Relaxed crystal structures

Mn3Ru (Cmcm), relaxed in r2SCAN:
{"group": "Cmcm", "cell": {"a": 5.679, "b": 8.98, "c": 4.354}, "sites": [["Mn", "4c", 0, 0.1618, 0.25], ["Mn", "8g", 0.2438, 0.8989, 0.25], ["Ru", "4c", 0, 0.6404, 0.25]]}
